Relaxed crystal structures

Y4P3 (R-3m), relaxed in r2SCAN+rVV10:
{"group": "R-3m", "cell": {"a": 3.987, "c": 38.039}, "sites": [["Y", "6c", 0, 0, 0.1251], ["Y", "6c", 0, 0, 0.3749], ["P", "3a", 0, 0, 0], ["P", "6c", 0, 0, 0.247]]}

Sc4P3 (R-3m), relaxed in r2SCAN+rVV10:
{"group": "R-3m", "cell": {"a": 3.743, "c": 34.824}, "sites": [["Sc", "6c", 0, 0, 0.127], ["Sc", "6c", 0, 0, 0.3757], ["P", "3a", 0, 0, 0], ["P", "6c", 0, 0, 0.2454]]}

Zr4P3 (R-3m), relaxed in r2SCAN+rVV10:
{"group": "R-3m", "cell": {"a": 3.671, "c": 35.029}, "sites": [["Zr", "6c", 0, 0, 0.1297], ["Zr", "6c", 0, 0, 0.3795], ["P", "3a", 0, 0, 0], ["P", "6c", 0, 0, 0.2443]]}

Zr4P3 (R-3m), relaxed in r2SCAN+rVV10:
{"group": "R-3m", "cell": {"a": 3.613, "c": 36.778}, "sites": [["Zr", "6c", 0, 0, 0.2003], ["Zr", "6c", 0, 0, 0.2921], ["P", "3a", 0, 0, 0], ["P", "6c", 0, 0, 0.4212]]}

Ca2Y2P3 (R-3m), relaxed in r2SCAN+rVV10:
{"group": "R-3m", "cell": {"a": 4.075, "c": 40.063}, "sites": [["Ca", "6c", 0, 0, 0.1179], ["Y", "6c", 0, 0, 0.3737], ["P", "3a", 0, 0, 0], ["P", "6c", 0, 0, 0.2523]]}

Y3Pt2P2 (R-3m), relaxed in r2SCAN+rVV10:
{"group": "R-3m", "cell": {"a": 4.006, "c": 34.02}, "sites": [["Y", "3a", 0, 0, 0], ["Y", "6c", 0, 0, 0.2374], ["Pt", "6c", 0, 0, 0.1484], ["P", "6c", 0, 0, 0.3813]]}

La4P3 (R-3m), relaxed in r2SCAN+rVV10:
{"group": "R-3m", "cell": {"a": 4.248, "c": 41.329}, "sites": [["La", "6c", 0, 0, 0.1232], ["La", "6c", 0, 0, 0.3743], ["P", "3a", 0, 0, 0], ["P", "6c", 0, 0, 0.2475]]}

Y4AsP2 (R-3m), relaxed in r2SCAN+rVV10:
{"group": "R-3m", "cell": {"a": 4.016, "c": 38.269}, "sites": [["Y", "6c", 0, 0, 0.1256], ["Y", "6c", 0, 0, 0.3765], ["As", "3a", 0, 0, 0], ["P", "6c", 0, 0, 0.2462]]}

Y4P3 (R-3m), relaxed in r2SCANh:
{"group": "R-3m", "cell": {"a": 3.996, "c": 38.161}, "sites": [["Y", "6c", 0, 0, 0.1249], ["Y", "6c", 0, 0, 0.3748], ["P", "3a", 0, 0, 0], ["P", "6c", 0, 0, 0.2471]]}

Y4P3 (Cmmm), relaxed in r2SCAN+rVV10:
{"group": "Cmmm", "cell": {"a": 11.16, "b": 7.931, "c": 3.968}, "sites": [["Y", "4g", 0.2518, 0, 0], ["Y", "4j", 0, 0.255, 0.5], ["P", "2b", 0.5, 0, 0], ["P", "4f", 0.25, 0.25, 0.5]]}

Y4P3 (I4/mmm), relaxed in r2SCAN+rVV10:
{"group": "I4/mmm", "cell": {"a": 5.604, "c": 11.175}, "sites": [["Y", "4c", 0, 0.5, 0], ["Y", "4e", 0, 0, 0.2542], ["P", "2b", 0, 0, 0.5], ["P", "4d", 0, 0.5, 0.25]]}
